Relaxed structures from a DFT study of F on O's site in amorphous InGaZnO4 of low density (5.24 g/cm³)

They can include metastable forms and reference structures, such as a clean host or a free molecule. Learned potentials proposed many of the starting structures, and made any amorphous part.

A periodic cell (FGa24In24O95Zn24, charge +1), relaxed in r2SCAN:
168
Lattice="13.4954 0 0 0 13.4954 0 0 0 13.4954" pbc="T T T"
O 9.799 1.546 0.141
Zn 11.771 1.695 0.11
O 9.977 9.577 0.088
O 4.676 11.135 0.129
In 8.961 13.145 0.216
Ga 6.035 7.771 0.296
O 4.599 0.984 0.379
O 1.991 12.631 0.434
O 13.013 0.214 0.693
O 6.073 5.962 0.728
O 2.548 6.319 0.711
O 2 9.594 0.709
O 12.8 10.363 0.67
Zn 8.551 2.792 0.818
Ga 0.759 5.963 0.795
O 0.635 4.124 1.053
O 10.641 12.28 1.064
In 5.83 12.535 1.106
Zn 8.928 8.33 1.235
Ga 11.067 10.518 1.164
Zn 3.048 11.11 1.228
Zn 2.157 2.943 1.268
O 4.663 8.065 1.524
Zn 0.405 9.117 1.63
O 3.752 3.73 1.813
In 4.25 5.735 1.819
O 7.84 12.375 1.774
O 13.419 7.133 1.923
Zn 1.063 0.006 1.959
O 11.838 2.084 2.122
O 10.229 7.532 2.387
In 11.643 13.474 2.411
In 4.48 1.893 2.474
Zn 13.09 3.486 2.476
Zn 11.653 6.377 2.639
O 2.111 1.471 2.675
O 8.798 3.187 2.655
O 5.123 0.001 2.865
O 6.048 10.838 2.88
O 11.471 4.507 2.99
Zn 4.832 9.291 2.98
O 8.44 9.359 2.961
O 11.183 10.241 3.048
Ga 7.881 11.086 3.09
O 6.005 3.118 3.151
Ga 10.465 2.703 3.271
O 3.369 10.803 3.256
O 13.276 12.541 3.295
O 10.099 0.795 3.523
O 0.389 9.561 3.591
Ga 10.06 8.853 3.653
O 4.478 5.892 3.823
Ga 7.582 2.858 3.992
Zn 0.529 7.508 3.963
Ga 12.711 10.905 3.963
In 4.869 11.986 4.223
O 0.306 3.487 4.308
O 2.304 7.871 4.324
Zn 2.175 9.823 4.46
O 8.916 11.795 4.459
In 1.792 2.187 4.639
O 12.472 6.578 4.558
Ga 8.924 0.117 4.743
O 3.83 2.543 4.804
In 5.132 4.232 4.786
O 5.041 8.723 4.879
In 12.089 4.455 5.039
O 7.673 1.389 5.115
O 10.504 3.085 5.097
O 7.152 4.038 5.411
In 3.831 7.08 5.421
O 10.261 8.424 5.409
O 6.387 11.262 5.636
O 12.18 11.048 5.729
Zn 10.306 11.534 5.913
Ga 6.246 9.478 5.978
O 4.293 12.94 6.012
Zn 4.24 1.35 6.236
O 1.922 0.91 6.3
O 2.014 10.669 6.306
In 11.833 7.301 6.416
O 9.857 13.445 6.382
O 4.539 5.364 6.509
Zn 10.413 1.862 6.603
O 7.483 8.354 6.765
Zn 2.41 12.543 6.793
O 0.021 8.383 6.9
Ga 9.253 8.731 6.941
O 11.996 5.248 6.965
In 7.303 2.907 7.098
O 3.06 7.874 7.235
O 12.135 2.241 7.296
In -0.001 10.519 7.321
O 9.433 10.515 7.374
In 5.706 12.045 7.455
O 5.447 1.973 7.574
In 0.423 1.267 7.706
O 0.974 3.398 7.688
O 5.461 9.794 7.751
In 3.362 9.853 7.849
Ga 1.385 7.741 7.944
O 8.92 2.052 8.02
Ga 12.712 3.894 7.952
O 10.461 7.744 7.972
Zn 8.808 0.016 8.057
O 0.597 12.509 8.051
Ga 5.042 5.232 8.259
Zn 6.419 8.105 8.419
O 3.706 11.94 8.386
O 6.767 4.51 8.505
O 7.007 13.091 8.619
O 12.022 10.066 8.846
Zn 1.971 4.466 8.85
O 1.076 6.241 8.895
O 1.556 9.408 8.939
Ga 10.306 10.843 8.965
O 5.206 6.865 9.143
O 3.827 4.274 9.243
O 10.192 12.618 9.179
F 8.028 7.144 9.257
In 5.676 1.247 9.48
Ga 11.241 8.457 9.526
O 0.006 1.265 9.745
O 12.251 3.997 9.729
Ga 7.75 5.377 9.822
Zn 8.971 2.54 10.003
O 9.329 4.51 10.034
Zn 10.96 5.413 10.059
In 0.366 12.717 10.145
Ga 3.704 12.147 10.248
O 11.986 7.009 10.327
O 9.878 9.538 10.262
Ga 12.192 2.297 10.522
O 10.521 1.523 10.629
O 7.239 1.905 10.646
O 5.227 13.055 10.699
Ga 1.847 9.686 10.795
O 3.605 10.364 10.753
O 2.352 13.235 10.836
In 0.559 6.468 10.872
Ga 10.541 13.178 10.91
O 1.739 4.311 10.96
Zn 5.134 6.634 11.024
O 4.347 2.109 11.14
Ga 3.563 3.795 11.057
Zn 7.082 12.425 11.145
O 6.904 10.505 11.24
O 0.699 10.982 11.311
O 6.98 5.809 11.411
O 12.23 12.787 11.5
O 1.811 8.021 11.563
O 9.166 12.241 11.767
In 8.705 9.915 12.013
Zn 5.185 10.151 12.026
O 4.535 4.982 12.057
O 12.605 2.764 12.251
O 4.894 8.117 12.292
In 6.041 1.676 12.43
Ga 0.669 3.713 12.455
In 2.94 0.64 12.622
O 0.046 5.585 12.615
Ga 6.264 4.833 12.795
O 1.976 2.435 12.921
O 6.982 13.391 12.939
In 0.017 11.954 13.093
O 6.986 3.271 13.362
In 3.056 8.124 13.356
O 7.608 8.498 13.398

A periodic cell (FGa24In24O95Zn24, charge +1), relaxed in HSE06:
168
Lattice="13.4954 0 0 0 13.4954 0 0 0 13.4954" pbc="T T T"
Zn 11.779 1.717 0.111
O 9.969 9.571 0.098
O 4.681 11.163 0.142
O 9.801 1.547 0.159
In 8.975 13.153 0.233
Ga 6.036 7.752 0.3
O 4.596 0.981 0.35
O 1.964 12.617 0.45
O 12.782 10.36 0.645
O 12.995 0.208 0.693
O 6.056 5.944 0.728
O 2.56 6.315 0.727
O 2.018 9.574 0.737
Zn 8.555 2.812 0.81
Ga 0.776 5.943 0.791
O 0.641 4.119 1.057
O 10.631 12.271 1.096
In 5.843 12.541 1.11
Zn 8.927 8.311 1.239
Ga 11.06 10.514 1.17
Zn 3.047 11.107 1.228
Zn 2.152 2.93 1.276
O 4.679 8.056 1.53
Zn 0.393 9.126 1.613
O 3.777 3.705 1.748
In 4.252 5.707 1.818
O 7.842 12.354 1.757
O 13.423 7.122 1.898
Zn 1.047 0.01 1.97
O 11.844 2.087 2.125
In 4.493 1.895 2.44
O 10.21 7.502 2.401
In 11.636 13.486 2.408
Zn 13.106 3.477 2.491
Zn 11.657 6.372 2.627
O 2.115 1.469 2.694
O 8.797 3.194 2.655
O 5.116 0.008 2.848
O 6.052 10.847 2.88
O 11.489 4.506 2.987
Zn 4.849 9.289 2.985
O 8.442 9.356 2.961
O 11.183 10.208 3.045
Ga 7.883 11.079 3.084
O 5.988 3.116 3.169
Ga 10.469 2.716 3.265
O 3.38 10.804 3.273
O 13.244 12.532 3.287
O 10.106 0.806 3.517
O 0.382 9.569 3.576
Ga 10.052 8.829 3.653
O 4.397 5.848 3.82
Zn 0.527 7.512 3.929
Ga 7.577 2.857 3.986
Ga 12.695 10.898 3.961
In 4.866 11.996 4.204
O 0.333 3.484 4.319
O 2.287 7.878 4.349
Zn 2.161 9.828 4.457
O 8.902 11.802 4.453
O 12.479 6.581 4.56
Ga 8.921 0.123 4.719
In 1.806 2.171 4.658
O 3.83 2.558 4.841
In 5.132 4.24 4.793
O 5.066 8.664 4.864
In 12.118 4.46 5.022
O 7.656 1.374 5.068
O 10.535 3.099 5.085
O 7.151 4.037 5.403
In 3.811 7.073 5.414
O 10.257 8.397 5.406
O 6.337 11.233 5.618
O 12.174 11.041 5.726
Zn 10.296 11.547 5.913
Ga 6.23 9.453 5.969
O 4.29 12.966 5.989
O 1.769 0.85 6.245
Zn 4.43 1.359 6.18
O 1.994 10.675 6.312
In 11.839 7.292 6.412
O 9.852 13.459 6.359
O 4.583 5.405 6.497
Zn 10.409 1.875 6.582
O 7.486 8.372 6.777
Zn 2.392 12.56 6.768
O 12.018 5.244 6.943
Ga 9.261 8.722 6.935
O 13.489 8.387 6.958
In 7.327 3.004 7.134
O 3.033 7.874 7.226
O 12.109 2.232 7.33
In 13.469 10.528 7.329
O 9.447 10.501 7.367
In 5.674 12.017 7.425
O 5.494 2.053 7.585
In 0.385 1.257 7.705
O 0.953 3.388 7.708
O 5.427 9.788 7.729
In 3.333 9.853 7.827
Ga 12.694 3.886 7.95
Zn 8.796 0.04 8.027
O 8.918 2.086 8.007
Ga 1.378 7.746 7.971
O 10.47 7.741 7.967
O 0.568 12.487 8.08
Ga 5.043 5.272 8.254
Zn 6.423 8.131 8.428
O 3.7 11.93 8.369
O 6.783 4.58 8.515
O 6.97 13.129 8.481
Zn 1.934 4.459 8.891
O 12.001 10.07 8.855
O 1.075 6.266 8.956
O 1.577 9.405 8.965
Ga 10.287 10.842 8.967
O 3.82 4.311 9.206
O 5.212 6.892 9.152
O 10.13 12.609 9.194
F 8.041 7.184 9.291
In 5.734 1.224 9.446
Ga 11.223 8.462 9.524
O 0.008 1.256 9.743
O 12.233 3.989 9.722
Ga 7.763 5.418 9.846
Zn 8.988 2.548 10.009
O 9.321 4.527 10.069
Zn 10.971 5.402 10.111
Ga 3.73 12.157 10.229
In 0.388 12.726 10.157
O 9.861 9.537 10.264
O 11.962 7.034 10.369
Ga 12.199 2.292 10.518
O 10.533 1.516 10.629
O 7.269 1.862 10.639
O 5.276 13.033 10.646
Ga 1.864 9.713 10.813
O 3.614 10.391 10.772
O 2.385 13.234 10.845
In 0.526 6.55 10.9
Ga 10.535 13.175 10.909
Ga 3.615 3.781 10.999
O 1.787 4.225 10.959
Zn 5.138 6.644 11.03
O 4.404 2.11 11.088
Zn 7.089 12.415 11.237
O 6.917 10.5 11.293
O 0.719 11.009 11.33
O 6.99 5.834 11.431
O 12.228 12.775 11.48
O 1.797 8.058 11.6
O 9.175 12.248 11.801
O 4.558 4.968 12.022
In 8.71 9.883 12.024
Zn 5.177 10.151 12.046
O 12.611 2.776 12.239
O 4.883 8.117 12.313
In 6.04 1.679 12.404
Ga 0.704 3.68 12.43
O 0.108 5.564 12.594
In 2.92 0.602 12.653
Ga 6.266 4.831 12.788
O 1.926 2.355 12.96
O 6.989 13.424 12.974
In 13.483 11.962 13.093
O 6.992 3.267 13.331
In 3.062 8.113 13.384
O 7.614 8.456 13.394

A periodic cell (FGa24In24O95Zn24, charge -1), relaxed in r2SCAN:
168
Lattice="13.4954 0 0 0 13.4954 0 0 0 13.4954" pbc="T T T"
Zn 11.763 1.712 0.11
O 10.011 9.555 0.099
O 9.787 1.544 0.202
O 4.7 11.093 0.152
Ga 6.075 7.745 0.266
In 8.939 13.152 0.334
O 4.525 0.989 0.359
O 1.985 12.626 0.42
O 12.992 0.227 0.68
O 6.073 5.934 0.708
Ga 0.764 5.981 0.73
O 2.552 6.348 0.714
O 2.024 9.576 0.737
O 12.831 10.413 0.687
Zn 8.511 2.795 0.819
O 0.602 4.155 1.005
Zn 2.131 2.969 1.237
Zn 8.951 8.335 1.247
Ga 11.091 10.52 1.158
Zn 3.04 11.119 1.205
O 10.607 12.267 1.168
In 5.813 12.505 1.157
O 4.71 8.052 1.508
Zn 0.407 9.107 1.602
O 3.726 3.748 1.801
In 4.245 5.751 1.809
Zn 1.072 0.033 1.916
O 13.402 7.132 1.875
O 7.812 12.485 1.93
O 11.85 2.112 2.135
In 11.675 0.002 2.422
O 10.197 7.502 2.429
In 4.444 1.897 2.453
Zn 13.079 3.547 2.458
O 2.089 1.5 2.661
O 8.797 3.157 2.659
Zn 11.669 6.399 2.667
O 6.058 10.832 2.879
O 5.038 13.484 2.856
O 11.457 4.527 3.018
Zn 4.843 9.277 2.967
O 8.457 9.385 2.97
O 11.219 10.194 3.028
O 6.022 3.086 3.103
O 3.387 10.78 3.23
Ga 7.889 11.105 3.154
Ga 10.472 2.717 3.292
O 13.319 12.546 3.26
O 10.153 0.801 3.576
O 0.414 9.552 3.562
Ga 10.069 8.853 3.673
O 4.514 5.908 3.809
Ga 12.74 10.905 3.901
Ga 7.574 2.795 3.984
Zn 0.534 7.516 3.966
O 2.331 7.851 4.243
In 4.846 11.973 4.218
O 0.333 3.575 4.277
Zn 2.191 9.806 4.432
O 8.963 11.768 4.517
In 1.798 2.251 4.607
O 12.487 6.601 4.58
O 3.853 2.564 4.741
In 5.156 4.232 4.747
Ga 8.974 0.092 4.777
O 5.054 8.687 4.87
O 7.678 1.33 5.106
O 10.476 3.113 5.116
In 12.093 4.46 5.07
O 7.145 3.969 5.407
In 3.799 7.067 5.424
O 10.287 8.425 5.419
O 6.387 11.23 5.594
O 12.239 11.095 5.652
Ga 6.271 9.444 5.953
Zn 10.39 11.539 5.977
O 4.313 12.964 5.986
O 2.088 10.695 6.234
O 2.033 1.055 6.293
Zn 4.157 1.396 6.253
O 9.905 13.439 6.42
O 4.547 5.358 6.473
In 11.882 7.342 6.471
Zn 10.438 1.864 6.628
O 7.541 8.379 6.762
Zn 2.483 12.596 6.799
O 0.046 8.492 6.87
O 12.047 5.275 6.975
Ga 9.318 8.749 6.98
O 12.215 2.276 7.148
In 7.281 2.829 7.1
O 2.974 7.855 7.212
In 0.079 10.639 7.228
O 9.613 10.497 7.435
In 5.701 12.017 7.409
O 5.391 1.983 7.583
In 0.499 1.315 7.742
O 5.478 9.75 7.712
O 0.948 3.425 7.823
In 3.383 9.83 7.786
O 0.83 12.657 7.919
O 8.916 1.994 8.013
Ga 12.665 3.892 7.996
Ga 1.302 7.816 8.033
O 10.544 7.826 8
Zn 8.83 13.43 8.089
Ga 5.025 5.21 8.225
Zn 6.441 8.064 8.383
O 3.764 11.907 8.373
O 6.731 4.459 8.477
O 6.962 13.134 8.497
O 12.319 11.049 8.827
Zn 1.928 4.563 8.944
O 1.631 9.497 8.921
O 1.076 6.294 8.975
Ga 10.531 10.732 9.046
O 5.199 6.85 9.104
O 3.814 4.276 9.212
F 8.017 7.038 9.181
O 9.901 12.438 9.364
In 5.648 1.155 9.455
O 13.281 1.106 9.691
O 12.021 3.909 9.707
Ga 7.7 5.296 9.821
Ga 10.945 7.754 9.907
In 0.074 12.487 9.948
Zn 8.897 2.398 10.03
O 9.162 4.302 10.136
O 12.705 8.21 10.104
Zn 10.743 5.355 10.177
Ga 3.65 12.149 10.234
O 9.99 9.421 10.284
Ga 12.088 2.221 10.524
O 10.434 1.422 10.708
O 7.205 1.702 10.678
O 5.221 12.996 10.717
Ga 1.839 9.706 10.788
O 3.608 10.385 10.792
O 2.286 13.239 10.759
O 1.765 4.111 10.93
In 0.39 6.796 10.894
Ga 3.581 3.746 11.002
Zn 5.09 6.624 10.991
Ga 10.443 13.083 10.989
O 4.339 2.063 11.113
O 6.929 10.472 11.256
O 0.736 11.02 11.321
Zn 7.062 12.394 11.267
O 6.933 5.814 11.389
O 12.139 12.704 11.54
O 1.948 8.055 11.567
O 9.119 12.168 11.95
O 4.513 4.948 12.03
In 8.771 9.894 11.978
Zn 5.188 10.151 12.002
O 12.549 2.779 12.222
O 4.937 8.1 12.277
In 5.992 1.628 12.439
Ga 0.652 3.691 12.379
In 2.884 0.623 12.541
O 0.113 5.609 12.518
Ga 6.237 4.814 12.765
O 1.842 2.337 12.97
In 0.022 11.986 13.047
O 6.956 13.377 13.036
O 6.97 3.248 13.316
In 3.105 8.146 13.352
O 7.652 8.47 13.393

A periodic cell (FGa24In24O95Zn24, charge -1), relaxed in HSE06:
168
Lattice="13.4954 0 0 0 13.4954 0 0 0 13.4954" pbc="T T T"
Zn 11.76 1.73 0.104
O 10.001 9.562 0.101
O 9.781 1.545 0.21
O 4.709 11.11 0.172
O 4.523 1.005 0.338
Ga 6.079 7.729 0.266
In 8.946 13.158 0.334
O 1.963 12.621 0.433
O 12.973 0.224 0.672
O 6.059 5.918 0.701
Ga 0.783 5.968 0.73
O 2.567 6.349 0.737
O 12.819 10.418 0.657
Zn 8.512 2.815 0.813
O 2.046 9.561 0.768
O 0.608 4.155 1.018
Zn 2.135 2.969 1.246
Zn 8.954 8.326 1.243
Ga 11.087 10.524 1.151
Zn 3.041 11.122 1.208
O 10.598 12.266 1.183
In 5.834 12.501 1.162
O 4.731 8.046 1.515
Zn 0.399 9.121 1.582
O 3.745 3.735 1.78
In 4.255 5.734 1.812
Zn 1.054 0.04 1.92
O 13.409 7.127 1.856
O 7.823 12.464 1.911
O 11.845 2.115 2.131
In 11.664 0.013 2.409
In 4.456 1.898 2.434
O 10.189 7.484 2.432
Zn 13.085 3.538 2.468
O 2.086 1.501 2.676
O 8.797 3.166 2.662
Zn 11.673 6.397 2.655
O 5.035 13.488 2.834
O 6.069 10.845 2.889
O 11.467 4.528 3.015
Zn 4.865 9.282 2.973
O 8.466 9.384 2.966
O 11.221 10.171 3.015
O 6.011 3.082 3.118
Ga 7.898 11.101 3.147
Ga 10.472 2.723 3.29
O 3.404 10.786 3.251
O 13.286 12.547 3.251
O 0.412 9.564 3.547
O 10.159 0.807 3.572
Ga 10.067 8.835 3.668
O 4.464 5.878 3.808
Zn 0.531 7.523 3.935
Ga 12.727 10.903 3.89
Ga 7.571 2.802 3.983
In 4.852 11.992 4.209
O 0.337 3.558 4.291
O 2.317 7.857 4.276
Zn 2.186 9.811 4.428
O 8.952 11.778 4.512
In 1.809 2.251 4.614
O 12.494 6.604 4.583
Ga 8.977 0.099 4.763
O 3.847 2.579 4.764
In 5.15 4.233 4.752
O 5.08 8.647 4.861
O 7.685 1.334 5.081
O 10.505 3.12 5.107
In 12.106 4.47 5.054
O 7.133 3.965 5.409
In 3.795 7.068 5.419
O 10.286 8.406 5.413
O 12.235 11.09 5.64
O 6.351 11.219 5.592
Ga 6.259 9.438 5.954
Zn 10.383 11.546 5.974
O 4.297 12.967 5.975
O 2.062 10.692 6.247
O 2.017 1.064 6.3
Zn 4.159 1.401 6.267
O 9.901 13.444 6.405
O 4.567 5.385 6.462
In 11.884 7.332 6.471
Zn 10.437 1.868 6.619
O 7.543 8.404 6.773
Zn 2.465 12.597 6.798
O 0.024 8.49 6.92
O 12.062 5.266 6.955
Ga 9.326 8.737 6.974
In 7.273 2.857 7.111
O 12.212 2.253 7.167
O 2.963 7.861 7.207
In 0.057 10.64 7.215
O 9.631 10.481 7.425
In 5.672 12.009 7.392
O 5.403 1.995 7.593
O 5.449 9.75 7.698
In 0.497 1.319 7.754
O 0.93 3.425 7.843
In 3.362 9.831 7.78
O 0.807 12.657 7.918
O 8.901 2.005 7.998
Ga 12.647 3.878 7.987
O 10.549 7.815 7.994
Ga 1.309 7.819 8.051
Zn 8.822 13.431 8.07
Ga 5.023 5.235 8.217
Zn 6.444 8.083 8.389
O 3.755 11.898 8.368
O 6.946 13.139 8.419
O 6.724 4.478 8.478
O 12.306 11.044 8.814
O 1.652 9.484 8.949
Zn 1.894 4.572 8.974
O 1.076 6.327 9.033
Ga 10.518 10.729 9.043
O 5.208 6.864 9.107
O 3.798 4.312 9.185
F 8.02 7.04 9.189
In 5.69 1.141 9.442
O 9.883 12.431 9.362
O 13.285 1.089 9.694
O 11.999 3.889 9.693
Ga 7.695 5.304 9.825
Ga 10.922 7.753 9.917
In 0.043 12.473 9.929
Zn 8.907 2.391 10.029
O 9.138 4.295 10.152
Zn 10.73 5.336 10.195
O 12.658 8.237 10.185
Ga 3.672 12.164 10.232
O 9.963 9.423 10.279
Ga 12.098 2.214 10.518
O 10.449 1.412 10.705
O 7.244 1.628 10.679
O 5.26 12.982 10.677
Ga 1.861 9.736 10.806
O 3.62 10.411 10.811
O 2.338 13.262 10.782
O 1.797 4.033 10.925
In 0.379 6.859 10.932
Ga 3.618 3.736 10.957
Zn 5.094 6.632 10.993
Ga 10.435 13.079 10.98
O 4.412 2.081 11.068
O 6.941 10.477 11.295
O 0.759 11.063 11.313
Zn 7.079 12.401 11.292
O 6.931 5.816 11.391
O 12.127 12.68 11.522
O 1.934 8.098 11.612
O 4.519 4.942 12.003
In 8.772 9.885 11.983
Zn 5.191 10.156 12.02
O 9.125 12.176 11.962
O 12.561 2.785 12.21
O 4.928 8.1 12.294
In 6.001 1.621 12.423
Ga 0.678 3.669 12.367
O 0.179 5.598 12.505
In 2.872 0.608 12.573
Ga 6.23 4.808 12.754
O 1.823 2.304 12.998
In 0.007 11.998 13.036
O 6.957 13.39 13.058
O 6.972 3.244 13.29
In 3.113 8.139 13.378
O 7.659 8.434 13.384
